Relaxed point defects in In2Ga4O9 (P-3c1)

Each is one defect in a periodic cell, named by the atoms that it adds and removes. Nearby atoms may have rearranged, and its site needn't be the most stable one. Unless it was free, the lattice is the bulk crystal's, which may come from another functional.

Ga in place of one O atom (Ga33In16O71, charge +3), loosely relaxed in r2SCAN:
120
Lattice="10.3154 0 0 5.1577 8.9334 0 0 0 13.8391" pbc="T T T"
Ga 5.162 3 0.241
Ga 12.901 7.429 0.244
Ga 10.344 2.971 0.251
Ga 7.746 7.454 0.265
O 7.007 0.147 0.992
O 9.265 1.538 1.034
O 6.939 2.789 1.031
O 1.962 0.146 1.147
O 1.754 2.736 1.14
O 4.542 4.609 1.147
O 11.817 6.076 1.141
O 4.293 7.232 1.148
O 9.467 7.17 1.141
O 4.139 1.616 1.156
O 9.663 4.555 1.16
O 6.649 6.114 1.163
In 2.609 4.48 1.909
In 7.729 4.515 1.928
In 10.3 8.901 1.934
In 5.204 8.927 1.974
Ga 7.718 1.475 2.182
Ga 2.601 1.502 2.595
Ga 5.178 5.975 2.628
Ga 10.32 5.976 2.594
O 8.5 0.051 3.415
O 3.522 0.012 3.466
O 6.18 1.487 3.527
O 11.15 1.453 3.453
O 8.593 2.875 3.518
O 3.412 3.033 3.475
O 6.128 4.462 3.478
O 11.291 4.531 3.453
O 3.44 5.861 3.47
O 8.564 5.896 3.471
O 5.922 7.547 3.514
O 11.148 7.522 3.471
Ga 10.432 3.062 4.2
Ga 5.143 3.004 4.28
Ga 12.909 7.351 4.266
Ga 7.676 7.471 4.294
Ga 7.891 1.435 4.688
In 2.611 4.447 5.021
In 7.762 4.55 5.016
In 10.248 8.887 5.003
In 10.294 0.175 5.168
O 7.032 0.002 5.822
O 4.37 1.753 5.796
O 6.855 2.795 5.787
O 11.774 2.816 5.777
O 9.689 4.216 5.77
O 4.563 4.308 5.788
O 6.865 6.232 5.795
O 12.054 6.212 5.776
O 9.221 7.279 5.791
O 14.351 7.37 5.778
O 7.109 8.812 5.783
Ga 2.611 1.47 6.669
Ga 5.159 5.979 6.657
Ga 10.326 5.96 6.663
Ga 7.687 1.473 7.084
Ga 5.117 2.998 7.224
Ga 7.745 7.43 7.202
Ga 12.911 7.402 7.202
Ga 10.428 3.064 7.263
O 3.248 0.13 8.032
O 1.056 1.576 8.001
O 3.394 2.737 8.025
O 8.712 2.736 8.03
O 5.855 4.586 8.022
O 11.035 4.656 8.027
O 3.682 6.043 8.018
O 8.833 6.034 8.024
O 6.007 7.206 8.037
O 11.172 7.231 8.017
O 8.362 0.071 8.153
O 6.187 1.675 8.168
In 7.762 4.444 8.87
In 2.619 4.477 8.899
In 5.174 8.923 8.892
In 10.309 8.923 8.887
Ga 2.596 1.483 9.566
Ga 5.193 5.956 9.551
Ga 10.329 5.96 9.561
Ga 7.741 1.449 9.812
O 4.334 1.428 10.391
O 9.52 1.425 10.414
O 1.762 3.031 10.371
O 6.939 3.044 10.414
O 4.261 4.464 10.38
O 9.416 4.463 10.368
O 6.937 5.896 10.374
O 12.084 5.894 10.381
O 4.355 7.485 10.389
O 9.493 7.492 10.382
O 6.83 8.93 10.383
O 11.951 8.897 10.432
Ga 5.157 2.974 11.226
Ga 10.344 2.995 11.234
Ga 7.748 7.438 11.222
Ga 12.924 7.412 11.235
In 2.594 4.462 11.926
In 7.745 4.5 11.924
In 5.208 8.921 11.937
In 10.304 8.903 11.941
O 6.001 1.743 12.666
O 11.188 1.739 12.722
O 3.667 2.868 12.735
O 8.842 2.881 12.674
O 5.82 4.345 12.724
O 10.986 4.332 12.735
O 8.603 6.205 12.737
O 13.756 6.189 12.737
O 6.259 7.319 12.729
O 11.407 7.311 12.719
O 8.393 8.802 12.736
O 13.569 8.781 12.667
Ga 7.753 1.487 13.369
Ga 2.597 1.494 13.583
Ga 10.331 5.946 13.578
Ga 5.167 5.963 13.592

Ga in place of one O atom (Ga33In16O71, charge +5), loosely relaxed in r2SCAN:
120
Lattice="10.3154 0 0 5.1577 8.9334 0 0 0 13.8391" pbc="T T T"
Ga 5.176 2.992 0.244
Ga 10.365 2.986 0.239
Ga 7.768 7.437 0.243
Ga 12.907 7.425 0.247
O 9.311 1.542 1.032
O 6.972 2.791 1.038
O 2.012 0.139 1.142
O 7.069 0.144 1.059
O 6.65 6.106 1.13
O 4.148 1.62 1.157
O 1.749 2.713 1.168
O 9.68 4.541 1.179
O 4.547 4.602 1.155
O 11.826 6.078 1.158
O 4.287 7.219 1.164
O 9.481 7.165 1.153
In 5.25 8.906 1.847
In 2.607 4.471 1.904
In 7.739 4.536 1.903
In 10.32 8.908 1.915
Ga 7.804 1.507 2.157
Ga 2.609 1.484 2.583
Ga 5.175 5.929 2.583
Ga 10.349 5.981 2.584
O 6.02 7.487 3.406
O 3.534 0 3.458
O 11.104 1.398 3.486
O 6.074 1.523 3.467
O 3.35 3.036 3.478
O 6.145 4.441 3.483
O 11.302 4.541 3.461
O 8.6 5.847 3.461
O 3.462 5.867 3.488
O 11.162 7.555 3.498
O 8.558 0.112 3.61
O 8.602 2.784 3.622
Ga 10.456 3.071 4.189
Ga 5.057 3.051 4.255
Ga 12.903 7.335 4.277
Ga 7.781 7.412 4.254
Ga 7.563 1.469 4.604
In 5.282 8.801 4.902
In 2.583 4.462 5.044
In 7.765 4.553 5.041
In 10.216 8.898 5.03
O 7.056 0.13 5.849
O 4.362 1.782 5.786
O 6.927 2.777 5.82
O 11.737 2.803 5.756
O 9.698 4.22 5.76
O 4.552 4.32 5.782
O 6.852 6.25 5.765
O 12.073 6.26 5.787
O 9.222 7.264 5.772
O 14.362 7.42 5.798
O 7.136 8.812 5.765
Ga 2.574 1.471 6.672
Ga 5.174 5.971 6.689
Ga 10.33 5.976 6.677
Ga 7.554 1.502 7.192
Ga 5.043 3.02 7.248
Ga 7.739 7.432 7.208
Ga 10.434 3.098 7.286
Ga 12.918 7.409 7.252
O 3.23 0.138 8.019
O 1.013 1.573 7.965
O 8.707 2.742 7.971
O 3.332 2.752 8.015
O 5.854 4.581 8.007
O 11.044 4.686 8.021
O 3.684 6.044 8.01
O 8.827 6.037 8.013
O 6.008 7.203 8.035
O 11.165 7.266 8.002
O 8.356 0.093 8.132
O 6.076 1.716 8.218
In 7.762 4.439 8.866
In 2.614 4.496 8.922
In 5.164 8.925 8.877
In 10.276 8.921 8.907
Ga 2.585 1.49 9.577
Ga 5.198 5.963 9.573
Ga 10.32 5.959 9.574
Ga 7.741 1.441 9.93
O 4.315 1.429 10.409
O 9.529 1.431 10.412
O 1.755 3.036 10.368
O 6.938 3.046 10.424
O 4.264 4.468 10.378
O 9.413 4.454 10.358
O 6.941 5.892 10.373
O 12.075 5.902 10.388
O 4.347 7.493 10.382
O 9.489 7.489 10.384
O 6.822 8.931 10.368
O 11.944 8.884 10.441
Ga 5.147 2.974 11.23
Ga 10.349 3.001 11.237
Ga 7.742 7.442 11.21
Ga 12.928 7.406 11.246
In 2.598 4.461 11.929
In 7.751 4.502 11.927
In 5.217 8.926 11.925
In 10.3 8.899 11.95
O 6.009 1.73 12.681
O 11.199 1.741 12.726
O 3.674 2.874 12.743
O 8.851 2.881 12.676
O 5.826 4.33 12.724
O 10.994 4.338 12.74
O 8.618 6.202 12.736
O 13.759 6.189 12.741
O 6.26 7.321 12.724
O 11.417 7.323 12.741
O 8.39 8.795 12.729
O 13.582 8.783 12.677
Ga 7.761 1.488 13.356
Ga 2.611 1.494 13.57
Ga 10.342 5.95 13.577
Ga 5.176 5.951 13.56

Ga in place of one O atom (Ga33In16O71, charge +2, atomic moments summing to 0.8 μB), loosely relaxed in r2SCAN:
120
Lattice="10.3154 0 0 5.1577 8.9334 0 0 0 13.8391" pbc="T T T"
Ga 7.673 7.358 0.049
Ga 5.159 2.995 0.22
Ga 12.896 7.459 0.203
Ga 10.326 3 0.255
O 6.933 8.899 0.997
O 7.171 0.15 1.105
O 4.088 1.605 1.051
O 9.225 1.678 1.113
O 6.868 2.734 1.131
O 1.756 2.765 1.135
O 4.472 4.61 1.091
O 9.661 4.674 1.114
O 6.658 6.037 1.073
O 11.711 6.178 1.132
O 4.29 7.191 1.081
O 9.163 7.406 1.413
In 5.289 0.096 1.835
In 10.176 0.031 1.89
In 7.731 4.466 1.934
In 12.86 4.603 1.893
Ga 7.728 1.532 2.628
Ga 5.151 5.952 2.568
Ga 7.857 8.316 2.622
Ga 2.535 1.783 2.668
Ga 10.287 5.962 2.664
O 6.022 7.534 3.348
O 5.93 1.428 3.447
O 11.064 1.481 3.441
O 13.716 5.961 3.431
O 8.637 0.027 3.459
O 8.551 3.029 3.466
O 3.436 3.195 3.456
O 6.074 4.488 3.459
O 11.249 4.487 3.453
O 8.589 5.781 3.546
O 11.083 7.565 3.457
Ga 5.152 3.009 4.315
Ga 10.308 3.011 4.33
Ga 12.899 7.466 4.309
Ga 7.821 7.249 4.684
In 0.024 0.018 4.964
In 7.73 4.359 5.008
In 12.898 4.502 4.999
In 10.365 8.921 5.02
O 4.259 1.688 5.713
O 9.469 1.731 5.8
O 6.625 2.8 5.785
O 11.828 2.865 5.77
O 4.511 4.317 5.802
O 9.666 4.328 5.816
O 12.051 6.224 5.78
O 14.447 7.329 5.779
O 12.278 8.788 5.79
O 6.936 6.111 5.894
O 9.3 7.35 5.928
O 7.073 8.749 5.865
Ga 2.569 1.483 6.654
Ga 7.755 1.467 6.676
Ga 5.152 5.936 6.679
Ga 10.355 5.922 6.707
Ga 5.162 2.968 7.192
Ga 10.326 2.96 7.184
Ga 12.919 7.434 7.184
Ga 7.75 7.441 7.37
O 8.392 0.12 8.046
O 1.089 1.592 8.026
O 6.235 1.585 8.024
O 3.435 2.722 8.01
O 8.591 2.715 8.04
O 5.822 4.583 8.042
O 10.989 4.576 8.043
O 3.665 6.055 8.026
O 3.255 0.144 8.079
O 8.841 6.047 8.098
O 6.003 7.182 8.082
O 11.198 7.177 8.057
In 10.311 0.008 8.84
In 7.746 4.434 8.848
In 2.597 4.456 8.835
In 10.352 8.915 8.847
Ga 2.602 1.49 9.527
Ga 7.748 1.476 9.547
Ga 5.171 5.949 9.544
Ga 10.331 5.934 9.558
O 1.653 0.009 10.35
O 4.35 1.429 10.363
O 9.499 1.422 10.377
O 1.763 3.021 10.363
O 6.925 3.02 10.373
O 4.249 4.457 10.357
O 9.412 4.454 10.394
O 6.941 5.881 10.358
O 12.075 5.889 10.386
O 4.338 7.492 10.365
O 9.502 7.494 10.372
O 11.979 8.924 10.379
Ga 7.739 7.459 11.106
Ga 5.175 2.968 11.193
Ga 10.329 2.958 11.203
Ga 12.911 7.438 11.184
In 5.154 0.011 11.888
In 2.609 4.444 11.865
In 7.744 4.467 11.892
In 5.17 8.924 11.893
O 6.22 7.255 12.603
O 6.026 1.726 12.707
O 11.174 1.714 12.736
O 3.668 2.855 12.683
O 8.838 2.887 12.706
O 5.815 4.328 12.69
O 11.024 4.298 12.726
O 8.653 6.174 12.739
O 13.708 6.191 12.701
O 11.353 7.351 12.742
O 8.375 8.782 12.677
O 13.56 8.806 12.698
Ga 2.599 1.482 13.544
Ga 7.757 1.516 13.541
Ga 5.128 5.933 13.539
Ga 10.374 5.886 13.508

Ga in place of one O atom (Ga33In16O71, charge +4, atomic moments summing to 0.6 μB), loosely relaxed in r2SCAN:
120
Lattice="10.3154 0 0 5.1577 8.9334 0 0 0 13.8391" pbc="T T T"
Ga 5.166 2.998 0.243
Ga 10.353 2.978 0.246
Ga 12.902 7.426 0.245
Ga 7.754 7.447 0.255
O 7.035 0.144 1.022
O 9.283 1.539 1.031
O 6.952 2.792 1.034
O 1.985 0.143 1.146
O 11.819 6.077 1.15
O 9.471 7.165 1.147
O 4.144 1.617 1.157
O 1.752 2.725 1.153
O 9.668 4.547 1.171
O 4.544 4.609 1.151
O 6.647 6.115 1.155
O 4.288 7.228 1.156
In 2.607 4.476 1.907
In 7.732 4.526 1.919
In 5.225 8.918 1.915
In 10.307 8.9 1.924
Ga 7.756 1.489 2.16
Ga 2.605 1.494 2.588
Ga 5.179 5.958 2.609
Ga 10.332 5.977 2.591
O 3.53 0.006 3.461
O 8.531 0.078 3.499
O 11.13 1.431 3.464
O 6.141 1.508 3.495
O 3.385 3.033 3.474
O 6.137 4.453 3.482
O 11.294 4.534 3.457
O 3.451 5.862 3.476
O 8.577 5.878 3.466
O 5.958 7.532 3.479
O 11.155 7.537 3.484
O 8.602 2.832 3.568
Ga 10.445 3.065 4.204
Ga 5.102 3.026 4.268
Ga 12.906 7.338 4.269
Ga 7.722 7.446 4.28
Ga 7.714 1.454 4.634
In 0.048 0.029 5.025
In 2.6 4.454 5.031
In 7.768 4.554 5.026
In 10.232 8.89 5.015
O 7.048 0.073 5.825
O 4.369 1.767 5.789
O 6.898 2.783 5.799
O 11.762 2.813 5.769
O 9.696 4.219 5.767
O 4.562 4.311 5.784
O 6.862 6.238 5.784
O 12.064 6.237 5.78
O 9.226 7.271 5.785
O 14.354 7.387 5.785
O 7.132 8.81 5.773
Ga 2.593 1.47 6.673
Ga 5.17 5.973 6.675
Ga 10.331 5.969 6.674
Ga 7.622 1.488 7.133
Ga 5.08 3.007 7.237
Ga 7.745 7.431 7.208
Ga 12.921 7.402 7.228
Ga 10.43 3.078 7.274
O 3.24 0.134 8.029
O 1.038 1.576 7.988
O 3.366 2.744 8.021
O 8.707 2.739 8.002
O 5.855 4.58 8.016
O 11.04 4.668 8.025
O 3.685 6.04 8.016
O 8.833 6.037 8.023
O 6.008 7.204 8.037
O 11.175 7.249 8.01
O 8.361 0.083 8.138
O 6.137 1.691 8.189
In 7.762 4.444 8.87
In 2.616 4.483 8.913
In 5.171 8.925 8.883
In 10.293 8.92 8.896
Ga 2.59 1.485 9.573
Ga 5.194 5.958 9.563
Ga 10.325 5.958 9.57
Ga 7.739 1.446 9.858
O 4.325 1.428 10.399
O 9.521 1.427 10.413
O 1.758 3.032 10.373
O 6.938 3.045 10.419
O 4.261 4.465 10.382
O 9.414 4.458 10.365
O 6.937 5.894 10.376
O 12.08 5.898 10.385
O 4.351 7.489 10.385
O 9.492 7.491 10.385
O 6.826 8.929 10.378
O 11.949 8.892 10.436
Ga 5.152 2.974 11.227
Ga 10.344 2.997 11.235
Ga 7.746 7.438 11.217
Ga 12.925 7.41 11.238
In 2.594 4.461 11.928
In 7.746 4.5 11.924
In 5.211 8.923 11.929
In 10.303 8.902 11.944
O 6.003 1.739 12.672
O 11.191 1.739 12.725
O 3.67 2.871 12.74
O 8.846 2.88 12.675
O 5.821 4.339 12.725
O 10.988 4.334 12.739
O 8.607 6.203 12.738
O 13.756 6.189 12.739
O 6.258 7.321 12.73
O 11.41 7.316 12.73
O 8.392 8.799 12.734
O 13.574 8.781 12.671
Ga 7.756 1.487 13.356
Ga 2.602 1.494 13.576
Ga 10.334 5.948 13.577
Ga 5.17 5.958 13.578

In in place of one O atom (Ga32In17O71, charge +1), loosely relaxed in r2SCAN:
120
Lattice="10.3154 0 0 5.1577 8.9334 0 0 0 13.8391" pbc="T T T"
Ga 5.229 3.032 0.16
Ga 10.321 3.001 0.228
Ga 7.717 7.449 0.238
Ga 12.917 7.484 0.234
O 1.891 0.183 0.931
O 4.221 1.566 0.855
O 1.819 2.868 0.971
O 7.103 0.156 1.11
O 9.289 1.606 1.11
O 6.898 2.718 1.112
O 4.511 4.614 1.07
O 9.675 4.616 1.105
O 6.676 6.063 1.128
O 11.771 6.16 1.123
O 4.317 7.222 1.092
O 9.407 7.245 1.193
In 0.049 -0.001 1.948
In 5.197 0.002 1.908
In 7.743 4.427 1.913
In 12.892 4.624 1.895
Ga 2.84 1.798 2.127
Ga 7.74 1.447 2.606
Ga 5.149 5.928 2.585
Ga 10.309 5.916 2.604
O 3.522 3.279 3.358
O 11.239 4.426 3.44
O 13.7 5.937 3.436
O 13.752 8.884 3.449
O 5.925 1.371 3.453
O 8.534 2.96 3.478
O 6.117 4.466 3.461
O 8.618 5.679 3.469
O 5.879 7.44 3.461
O 11.072 7.493 3.478
O 10.969 1.343 3.599
In 2.703 0.566 4.126
Ga 5.164 2.99 4.262
Ga 10.291 2.964 4.332
Ga 7.706 7.091 4.254
Ga 12.87 7.403 4.287
In 7.725 4.309 5.035
In 2.58 4.455 4.967
In 15.31 8.887 5.049
In 10.422 8.813 5.111
O 4.119 1.584 5.624
O 6.575 2.75 5.782
O 11.826 2.864 5.814
O 4.506 4.268 5.805
O 9.649 4.303 5.826
O 6.928 6.135 5.796
O 12.036 6.178 5.787
O 14.385 7.233 5.821
O 12.319 8.762 5.821
O 9.425 1.736 5.868
O 9.294 7.305 5.959
O 6.865 8.929 6.052
Ga 7.732 1.457 6.722
Ga 5.175 5.907 6.668
Ga 10.337 5.914 6.719
Ga 2.514 1.544 6.853
Ga 5.179 2.993 7.205
Ga 10.284 2.972 7.211
Ga 12.923 7.399 7.214
Ga 7.759 7.45 7.215
O 6.2 1.563 8.011
O 3.474 2.744 8.034
O 5.85 4.585 8.022
O 3.225 0.14 8.114
O 8.409 0.108 8.064
O 8.552 2.725 8.072
O 10.976 4.581 8.062
O 3.68 6.032 8.056
O 8.825 6.061 8.107
O 6.021 7.169 8.051
O 11.212 7.177 8.077
O 1.061 1.684 8.171
In 5.186 8.928 8.841
In 2.588 4.458 8.862
In 7.75 4.472 8.875
In 10.324 8.897 8.858
Ga 5.176 5.968 9.543
Ga 2.593 1.473 9.631
Ga 7.764 1.485 9.566
Ga 10.326 5.949 9.565
O 4.36 1.431 10.367
O 9.502 1.426 10.386
O 1.788 3.048 10.396
O 6.924 3.037 10.357
O 4.258 4.481 10.355
O 9.411 4.46 10.394
O 6.925 5.899 10.387
O 12.082 5.899 10.385
O 4.342 7.504 10.371
O 9.521 7.493 10.393
O 6.81 8.923 10.392
O 11.99 8.932 10.369
Ga 5.177 2.995 11.166
Ga 10.332 2.975 11.198
Ga 7.766 7.441 11.203
Ga 12.911 7.446 11.2
In 5.213 0.024 11.898
In 7.762 4.475 11.904
In 12.903 4.497 11.905
In 5.158 8.918 11.904
O 11.158 1.761 12.645
O 3.691 2.879 12.609
O 8.425 8.776 12.62
O 6.074 1.77 12.651
O 8.832 2.884 12.715
O 5.834 4.371 12.686
O 10.981 4.361 12.708
O 8.596 6.206 12.736
O 13.747 6.22 12.705
O 6.248 7.323 12.688
O 11.4 7.352 12.724
O 13.553 8.816 12.699
Ga 2.594 1.469 13.323
Ga 7.774 1.506 13.562
Ga 5.168 5.983 13.563
Ga 10.317 5.973 13.559

In in place of one O atom (Ga32In17O71, charge +3), loosely relaxed in r2SCAN:
120
Lattice="10.3154 0 0 5.1577 8.9334 0 0 0 13.8391" pbc="T T T"
Ga 5.166 2.991 0.234
Ga 10.343 2.968 0.249
Ga 12.906 7.428 0.241
Ga 7.753 7.446 0.262
O 7.004 0.146 0.978
O 9.254 1.542 1.035
O 6.934 2.778 1.031
O 1.966 0.138 1.142
O 4.135 1.61 1.143
O 1.753 2.735 1.137
O 4.556 4.601 1.137
O 9.683 4.568 1.141
O 11.834 6.077 1.139
O 4.311 7.213 1.123
O 9.479 7.177 1.137
O 6.666 6.098 1.154
In 2.627 4.472 1.896
In 7.751 4.501 1.918
In 5.199 8.921 1.936
In 10.309 8.909 1.939
Ga 7.696 1.463 2.206
Ga 2.616 1.498 2.584
Ga 5.206 5.958 2.609
Ga 10.337 5.979 2.579
O 13.675 8.894 3.316
O 0.85 1.441 3.435
O 8.638 2.973 3.415
O 11.323 4.548 3.437
O 3.546 0.015 3.457
O 6.17 1.477 3.523
O 3.423 3.027 3.472
O 6.141 4.456 3.481
O 3.476 5.838 3.453
O 8.591 5.892 3.461
O 5.984 7.534 3.492
O 11.159 7.521 3.476
Ga 10.472 3.077 4.158
Ga 12.925 7.31 4.219
Ga 5.158 2.994 4.288
Ga 7.761 7.452 4.273
In 8.177 1.441 4.836
In 2.618 4.445 5.017
In 7.746 4.569 5.017
In 10.272 8.909 5.006
In 0.121 0.032 5.093
O 9.681 4.212 5.744
O 4.357 1.768 5.799
O 11.772 2.821 5.756
O 4.548 4.338 5.796
O 12.057 6.214 5.769
O 6.856 6.256 5.79
O 9.245 7.28 5.784
O 14.339 7.378 5.76
O 7.196 8.812 5.775
O 6.786 2.859 5.86
O 12.126 8.928 5.988
Ga 2.607 1.49 6.675
Ga 5.145 5.994 6.668
Ga 10.328 5.957 6.659
Ga 7.533 1.489 7.214
Ga 5.08 3.039 7.222
Ga 10.398 3.057 7.236
Ga 7.75 7.437 7.203
Ga 12.878 7.431 7.205
O 3.229 0.142 8.047
O 1.023 1.571 7.966
O 8.678 2.746 8.009
O 3.36 2.757 8.024
O 5.826 4.618 8.045
O 11.013 4.643 8.01
O 8.815 6.032 8.013
O 3.658 6.073 8.018
O 5.996 7.232 8.017
O 11.149 7.21 8.05
O 8.315 0.098 8.22
O 6.067 1.722 8.25
In 10.309 0 8.884
In 7.747 4.444 8.87
In 2.596 4.496 8.893
In 10.279 8.908 8.91
Ga 2.585 1.486 9.572
Ga 5.18 5.956 9.552
Ga 10.315 5.958 9.558
Ga 7.743 1.429 9.911
O 4.307 1.42 10.417
O 9.528 1.432 10.428
O 6.939 3.041 10.426
O 12.064 3.031 10.362
O 4.248 4.458 10.375
O 9.406 4.462 10.364
O 6.926 5.898 10.37
O 12.07 5.887 10.384
O 4.345 7.486 10.388
O 9.477 7.484 10.391
O 6.813 8.931 10.377
O 11.927 8.883 10.459
Ga 5.146 2.968 11.221
Ga 10.343 3.004 11.241
Ga 7.733 7.439 11.217
Ga 12.916 7.398 11.241
In 2.594 4.455 11.917
In 7.743 4.502 11.924
In 5.207 8.918 11.937
In 10.294 8.898 11.962
O 6.002 1.74 12.661
O 11.186 1.735 12.724
O 3.664 2.867 12.737
O 8.838 2.882 12.677
O 5.816 4.34 12.712
O 10.988 4.326 12.724
O 8.606 6.203 12.737
O 13.754 6.184 12.726
O 6.26 7.313 12.724
O 11.407 7.303 12.718
O 8.38 8.797 12.733
O 13.569 8.783 12.665
Ga 7.751 1.488 13.389
Ga 2.594 1.492 13.579
Ga 10.335 5.94 13.573
Ga 5.169 5.954 13.576

In in place of one O atom (Ga32In17O71, charge +5), loosely relaxed in r2SCAN:
120
Lattice="10.3154 0 0 5.1577 8.9334 0 0 0 13.8391" pbc="T T T"
Ga 5.173 2.988 0.227
Ga 10.36 2.975 0.237
Ga 7.768 7.429 0.243
Ga 12.911 7.42 0.24
O 7.053 0.138 1.033
O 9.285 1.54 1.028
O 6.963 2.798 1.012
O 2.004 0.132 1.144
O 4.142 1.618 1.145
O 4.556 4.594 1.143
O 6.663 6.083 1.12
O 4.298 7.206 1.143
O 9.485 7.164 1.15
O 1.741 2.708 1.175
O 9.698 4.547 1.163
O 11.839 6.078 1.157
In 5.234 8.905 1.841
In 2.621 4.463 1.891
In 7.762 4.523 1.904
In 10.312 8.908 1.909
Ga 7.751 1.504 2.14
Ga 2.608 1.483 2.577
Ga 5.202 5.917 2.565
Ga 10.363 5.989 2.572
O 3.547 0.007 3.449
O 6.084 1.515 3.445
O 6.057 7.472 3.383
O 11.102 1.395 3.491
O 8.666 2.892 3.497
O 3.358 3.03 3.472
O 6.161 4.433 3.484
O 11.335 4.568 3.452
O 3.497 5.837 3.477
O 8.618 5.854 3.455
O 11.177 7.56 3.497
O 13.783 8.931 3.511
Ga 10.491 3.096 4.154
Ga 12.916 7.278 4.241
Ga 7.814 7.415 4.235
Ga 5.069 3.044 4.251
In 7.755 1.466 4.715
In 5.335 8.757 4.893
In 2.593 4.453 5.049
In 10.221 8.906 5.027
In 7.753 4.596 5.051
O 11.737 2.807 5.745
O 9.688 4.205 5.734
O 4.359 1.797 5.77
O 4.547 4.35 5.786
O 6.828 6.283 5.762
O 12.072 6.254 5.779
O 9.228 7.261 5.763
O 14.343 7.458 5.792
O 7.177 8.821 5.752
O 6.848 2.883 5.933
O 6.975 0.077 6.033
Ga 2.58 1.481 6.667
Ga 5.153 5.995 6.702
Ga 10.327 5.97 6.671
Ga 5.037 3.053 7.237
Ga 7.736 7.439 7.206
Ga 7.5 1.524 7.318
Ga 10.434 3.095 7.268
Ga 12.88 7.446 7.256
O 1.003 1.566 7.944
O 3.224 0.147 8.02
O 3.318 2.768 8
O 8.713 2.762 7.961
O 5.828 4.617 8.04
O 11.037 4.681 8.006
O 8.809 6.03 7.995
O 3.66 6.077 8.006
O 5.999 7.226 8.027
O 11.139 7.242 8.035
O 8.321 0.111 8.226
O 5.998 1.752 8.268
In 7.754 4.437 8.869
In 2.607 4.508 8.911
In 5.157 8.932 8.883
In 10.259 8.919 8.921
Ga 2.58 1.492 9.575
Ga 5.194 5.96 9.573
Ga 10.315 5.962 9.568
Ga 7.751 1.405 10.038
O 4.297 1.42 10.425
O 9.545 1.433 10.431
O 6.947 3.032 10.429
O 12.063 3.035 10.357
O 4.254 4.461 10.373
O 9.41 4.458 10.354
O 6.937 5.89 10.372
O 12.069 5.89 10.388
O 4.347 7.487 10.389
O 9.476 7.484 10.386
O 6.817 8.931 10.367
O 11.922 8.86 10.466
Ga 5.143 2.966 11.218
Ga 10.352 3.011 11.238
Ga 7.734 7.44 11.207
Ga 12.925 7.383 11.25
In 2.6 4.449 11.919
In 7.748 4.504 11.926
In 5.222 8.919 11.931
In 10.29 8.886 11.964
O 6.008 1.722 12.668
O 11.197 1.734 12.733
O 3.668 2.866 12.742
O 8.849 2.881 12.67
O 5.817 4.325 12.703
O 10.998 4.326 12.733
O 8.62 6.197 12.739
O 13.756 6.18 12.733
O 6.261 7.311 12.721
O 11.416 7.31 12.74
O 8.38 8.788 12.731
O 13.582 8.782 12.668
Ga 7.76 1.487 13.354
Ga 5.176 5.942 13.55
Ga 2.606 1.487 13.57
Ga 10.344 5.938 13.572

In in place of one O atom (Ga32In17O71, charge -1), loosely relaxed in r2SCAN:
120
Lattice="10.3154 0 0 5.1577 8.9334 0 0 0 13.8391" pbc="T T T"
Ga 5.142 2.99 0.194
Ga 7.731 7.447 0.224
Ga 10.33 2.977 0.268
Ga 12.922 7.448 0.257
O 1.921 0.118 1.024
O 7.021 0.146 1.004
O 1.788 2.792 1.024
O 6.867 2.762 0.97
O 4.129 1.556 1.069
O 9.244 1.587 1.076
O 4.518 4.61 1.074
O 9.659 4.578 1.145
O 6.658 6.095 1.1
O 11.825 6.079 1.098
O 9.452 7.154 1.098
O 4.336 7.265 1.139
In 2.625 4.494 1.903
In 7.677 4.484 1.898
In 10.326 8.839 1.91
In 0.048 0.067 2.034
Ga 7.557 1.491 2.378
Ga 2.807 1.48 2.514
Ga 10.329 5.919 2.598
Ga 5.143 6.026 2.625
O 1.173 1.37 3.294
O 8.109 3.007 3.329
O 8.49 0.092 3.372
O 5.884 1.398 3.408
O 3.461 3.075 3.439
O 11.37 4.527 3.423
O 13.709 5.975 3.427
O 11.144 7.46 3.441
O 8.725 8.849 3.393
O 6.01 4.566 3.451
O 8.597 5.85 3.459
O 6.024 7.508 3.483
Ga 10.808 2.892 4.14
Ga 5.199 3.011 4.279
Ga 7.811 7.411 4.274
Ga 12.871 7.494 4.315
In 8.913 1.727 4.946
In 5.1 0.001 4.975
In 7.762 4.483 4.982
In 2.645 4.565 4.991
In 5.358 8.669 5.28
O 4.294 1.732 5.812
O 6.501 2.989 5.756
O 6.874 6.229 5.804
O 14.281 7.13 5.798
O 9.271 7.279 5.8
O 7.343 8.786 5.798
O 11.875 2.943 5.865
O 4.447 4.357 5.884
O 11.964 6.12 5.876
O 12.109 8.648 5.857
O 9.488 4.375 6.14
Ga 2.6 1.519 6.68
Ga 5.165 5.912 6.708
Ga 10.286 5.977 6.744
Ga 7.607 1.376 6.893
Ga 5.117 3 7.167
Ga 12.862 7.354 7.204
Ga 7.774 7.456 7.2
Ga 10.334 3.094 7.302
O 1.025 1.606 7.989
O 6.001 7.235 8.013
O 3.227 0.155 8.111
O 6.168 1.638 8.091
O 3.418 2.729 8.087
O 5.823 4.599 8.086
O 3.674 6.063 8.128
O 11.156 7.188 8.128
O 8.311 0.038 8.159
O 8.627 2.676 8.196
O 10.996 4.627 8.189
O 8.8 6.14 8.153
In 10.287 0.009 8.847
In 7.765 4.47 8.835
In 2.612 4.463 8.906
In 10.314 8.927 8.888
Ga 2.598 1.476 9.559
Ga 5.165 5.959 9.561
Ga 10.337 5.964 9.602
Ga 7.769 1.498 9.663
O 1.644 0 10.365
O 6.813 0.011 10.418
O 4.336 1.429 10.391
O 9.518 1.416 10.426
O 1.763 3.015 10.396
O 6.915 3.051 10.385
O 4.242 4.469 10.411
O 9.398 4.475 10.412
O 6.918 5.911 10.367
O 12.09 5.903 10.437
O 4.35 7.501 10.405
O 9.507 7.506 10.425
Ga 5.166 2.97 11.199
Ga 10.329 2.988 11.236
Ga 7.74 7.452 11.198
Ga 12.914 7.45 11.231
In 2.592 4.472 11.938
In 7.731 4.488 11.894
In 5.184 8.923 11.92
In 10.32 8.921 11.925
O 6.011 1.742 12.639
O 11.156 1.741 12.694
O 3.661 2.852 12.693
O 8.825 2.889 12.687
O 10.974 4.339 12.714
O 5.808 4.353 12.685
O 8.595 6.198 12.711
O 13.759 6.207 12.739
O 6.247 7.31 12.679
O 11.404 7.33 12.719
O 8.385 8.804 12.669
O 13.561 8.8 12.69
Ga 2.558 1.48 13.535
Ga 7.75 1.508 13.468
Ga 10.323 5.95 13.567
Ga 5.174 5.966 13.577
